Relaxed structures from a DFT study of SiHCl3 adsorbed on Mo/Si-terminated tetragonal MoSi2(110)

They can include metastable forms and reference structures, such as a clean host or a free molecule. Learned potentials proposed many of the starting structures, and made any amorphous part.

A slab (Cl3HMo28Si57), relaxed in rev-vdW-DF2 with the first 42 atoms held:
89
Lattice="12.0174 0 0 -6.0044 10.4182 0 0 0 25" pbc="T T F"
Si 10.746 0.245 6
Mo 8.155 0.744 6
Si 5.564 1.243 6
Si 3.021 1.733 6
Mo 0.43 2.232 6
Si 9.857 2.732 6
Si 7.314 3.222 6
Mo 4.723 3.721 6
Si 2.132 4.22 6
Si -0.411 4.71 6
Mo -3.002 5.209 6
Si 6.424 5.708 6
Si 3.881 6.198 6
Mo 1.29 6.697 6
Si -1.301 7.197 6
Si -3.844 7.686 6
Mo 5.583 8.186 6
Si 2.992 8.685 6
Si 0.449 9.175 6
Mo -2.142 9.674 6
Si -4.733 10.173 6
Mo 0 0 8.274
Si 9.426 0.499 8.274
Si 6.884 0.989 8.274
Mo 4.293 1.488 8.274
Si 1.702 1.988 8.274
Si -0.841 2.477 8.274
Mo 8.585 2.977 8.274
Si 5.994 3.476 8.274
Si 3.451 3.966 8.274
Mo 0.86 4.465 8.274
Si -1.731 4.964 8.274
Si 7.744 5.454 8.274
Mo 5.153 5.953 8.274
Si 2.562 6.452 8.274
Si 0.019 6.942 8.274
Mo -2.572 7.441 8.274
Si 6.854 7.941 8.274
Si 4.312 8.431 8.274
Mo 1.721 8.93 8.274
Si -0.871 9.429 8.274
Si -3.413 9.919 8.274
Mo 8.15 0.748 10.516
Mo 0.425 2.205 10.548
Mo 4.726 3.741 10.53
Mo -3.001 5.21 10.513
Mo 1.291 6.695 10.519
Si -3.816 7.685 10.526
Mo 5.586 8.194 10.52
Si 2.965 8.691 10.528
Mo -2.137 9.677 10.517
Si 10.732 0.24 10.572
Si 5.566 1.254 10.568
Si 3.023 1.737 10.571
Si 9.855 2.73 10.574
Si 7.311 3.228 10.57
Si 2.13 4.215 10.578
Si -0.408 4.7 10.576
Si 6.428 5.709 10.58
Si 3.877 6.197 10.583
Si -1.287 7.191 10.564
Si 0.437 9.178 10.57
Si -4.721 10.165 10.572
Mo 4.296 1.508 12.716
Mo 8.583 2.986 12.723
Mo 0.851 4.427 12.734
Mo -2.553 7.447 12.702
Si 6.96 7.92 12.695
Si 4.212 8.444 12.692
Mo 1.709 8.934 12.708
Si 6.902 0.99 12.836
Si 1.697 1.996 12.844
Si -0.838 2.479 12.848
Si 5.961 3.499 12.846
Si -1.758 4.976 12.835
Si 7.794 5.443 12.827
Mo 5.167 6.017 12.775
Si 2.499 6.436 12.842
Si 0.061 6.928 12.843
Si -0.908 9.446 12.848
Mo 5.993 10.316 12.824
Si 9.361 0.521 12.856
Si 3.499 3.973 12.851
Si -3.346 9.92 12.861
H 0.097 0.558 14.483
Si 5.789 9.265 15.042
Cl 5.351 6.907 15.193
Cl -4.556 9.206 16.292
Cl 4.192 9.802 16.277

A slab (Cl3HMo28Si57), relaxed in rev-vdW-DF2 with the first 42 atoms held:
89
Lattice="12.0174 0 0 -6.0044 10.4182 0 0 0 25" pbc="T T F"
Si 10.746 0.245 6
Mo 8.155 0.744 6
Si 5.564 1.243 6
Si 3.021 1.733 6
Mo 0.43 2.232 6
Si 9.857 2.732 6
Si 7.314 3.222 6
Mo 4.723 3.721 6
Si 2.132 4.22 6
Si -0.411 4.71 6
Mo -3.002 5.209 6
Si 6.424 5.708 6
Si 3.881 6.198 6
Mo 1.29 6.697 6
Si -1.301 7.197 6
Si -3.844 7.686 6
Mo 5.583 8.186 6
Si 2.992 8.685 6
Si 0.449 9.175 6
Mo -2.142 9.674 6
Si -4.733 10.173 6
Mo 0 0 8.274
Si 9.426 0.499 8.274
Si 6.884 0.989 8.274
Mo 4.293 1.488 8.274
Si 1.702 1.988 8.274
Si -0.841 2.477 8.274
Mo 8.585 2.977 8.274
Si 5.994 3.476 8.274
Si 3.451 3.966 8.274
Mo 0.86 4.465 8.274
Si -1.731 4.964 8.274
Si 7.744 5.454 8.274
Mo 5.153 5.953 8.274
Si 2.562 6.452 8.274
Si 0.019 6.942 8.274
Mo -2.572 7.441 8.274
Si 6.854 7.941 8.274
Si 4.312 8.431 8.274
Mo 1.721 8.93 8.274
Si -0.871 9.429 8.274
Si -3.413 9.919 8.274
Mo 8.16 0.746 10.511
Mo 0.429 2.247 10.522
Mo -3.001 5.206 10.512
Mo 1.286 6.688 10.52
Mo 5.585 8.179 10.521
Mo -2.136 9.678 10.52
Si 10.747 0.246 10.559
Si 5.571 1.237 10.573
Si 3.029 1.733 10.577
Si 9.858 2.731 10.57
Si 7.315 3.221 10.562
Mo 4.723 3.721 10.554
Si 2.127 4.221 10.597
Si -0.421 4.713 10.571
Si 6.432 5.711 10.575
Si 3.892 6.196 10.576
Si -1.299 7.195 10.562
Si -3.846 7.684 10.566
Si 2.995 8.687 10.561
Si 0.449 9.176 10.567
Si -4.731 10.172 10.555
Mo 0.006 0.01 12.704
Mo 8.578 2.97 12.721
Mo -2.567 7.44 12.71
Mo 1.725 8.925 12.713
Si 9.405 0.504 12.821
Si 6.912 0.976 12.812
Mo 4.289 1.452 12.773
Si 1.676 1.973 12.772
Si -0.83 2.46 12.823
Si 5.993 3.476 12.795
Mo 0.845 4.471 12.779
Si -1.765 4.96 12.829
Si 7.782 5.455 12.821
Mo 5.161 5.988 12.778
Si 2.544 6.47 12.768
Si 0.038 6.966 12.819
Si 6.838 7.97 12.821
Si 4.337 8.466 12.813
Si -0.892 9.402 12.822
Si -3.403 9.887 12.81
Si 3.454 3.969 12.971
Cl 4.042 1.723 15.321
Cl 4.822 5.847 15.328
Si 3.407 3.981 15.371
Cl 1.161 4.41 15.371
H 3.478 3.962 16.861

A slab (Cl3HMo28Si57), relaxed in rev-vdW-DF2 with the first 42 atoms held:
89
Lattice="12.0174 0 0 -6.0044 10.4182 0 0 0 25" pbc="T T F"
Si 10.746 0.245 6
Mo 8.155 0.744 6
Si 5.564 1.243 6
Si 3.021 1.733 6
Mo 0.43 2.232 6
Si 9.857 2.732 6
Si 7.314 3.222 6
Mo 4.723 3.721 6
Si 2.132 4.22 6
Si -0.411 4.71 6
Mo -3.002 5.209 6
Si 6.424 5.708 6
Si 3.881 6.198 6
Mo 1.29 6.697 6
Si -1.301 7.197 6
Si -3.844 7.686 6
Mo 5.583 8.186 6
Si 2.992 8.685 6
Si 0.449 9.175 6
Mo -2.142 9.674 6
Si -4.733 10.173 6
Mo 0 0 8.274
Si 9.426 0.499 8.274
Si 6.884 0.989 8.274
Mo 4.293 1.488 8.274
Si 1.702 1.988 8.274
Si -0.841 2.477 8.274
Mo 8.585 2.977 8.274
Si 5.994 3.476 8.274
Si 3.451 3.966 8.274
Mo 0.86 4.465 8.274
Si -1.731 4.964 8.274
Si 7.744 5.454 8.274
Mo 5.153 5.953 8.274
Si 2.562 6.452 8.274
Si 0.019 6.942 8.274
Mo -2.572 7.441 8.274
Si 6.854 7.941 8.274
Si 4.312 8.431 8.274
Mo 1.721 8.93 8.274
Si -0.871 9.429 8.274
Si -3.413 9.919 8.274
Mo 8.165 0.74 10.511
Si 5.576 1.242 10.528
Mo 0.433 2.229 10.525
Mo 4.719 3.698 10.547
Mo -3.003 5.21 10.508
Mo 1.292 6.71 10.531
Mo 5.579 8.188 10.516
Mo -2.149 9.69 10.527
Si 10.745 0.245 10.568
Si 3.015 1.727 10.563
Si 9.862 2.736 10.561
Si 7.313 3.231 10.565
Si 2.133 4.221 10.57
Si -0.409 4.707 10.567
Si 6.42 5.713 10.57
Si 3.876 6.199 10.577
Si -1.305 7.19 10.562
Si -3.852 7.682 10.564
Si 2.998 8.686 10.578
Si 0.456 9.178 10.565
Si -4.735 10.169 10.577
Mo 12.008 0 12.717
Si 6.928 1.054 12.741
Mo 8.589 2.988 12.704
Mo 0.875 4.454 12.717
Mo 5.143 5.961 12.721
Mo -2.585 7.425 12.71
Si 9.412 0.53 12.834
Mo 4.339 1.426 12.843
Si 1.675 1.978 12.838
Si -0.832 2.466 12.831
Si 3.475 3.98 12.848
Si -1.742 4.967 12.809
Si 7.76 5.445 12.818
Si 0.028 6.891 12.823
Si 6.812 7.948 12.833
Si 4.321 8.437 12.832
Mo 1.664 8.974 12.777
Si -0.922 9.357 12.754
Si 5.985 3.527 12.864
Si 2.517 6.487 12.86
Si -3.422 9.875 12.858
H 3.823 1.911 14.482
Si 5.115 0.745 15.091
Cl 0.847 9.48 15.204
Cl 6.142 2.142 16.263
Cl -2.16 10.2 16.431
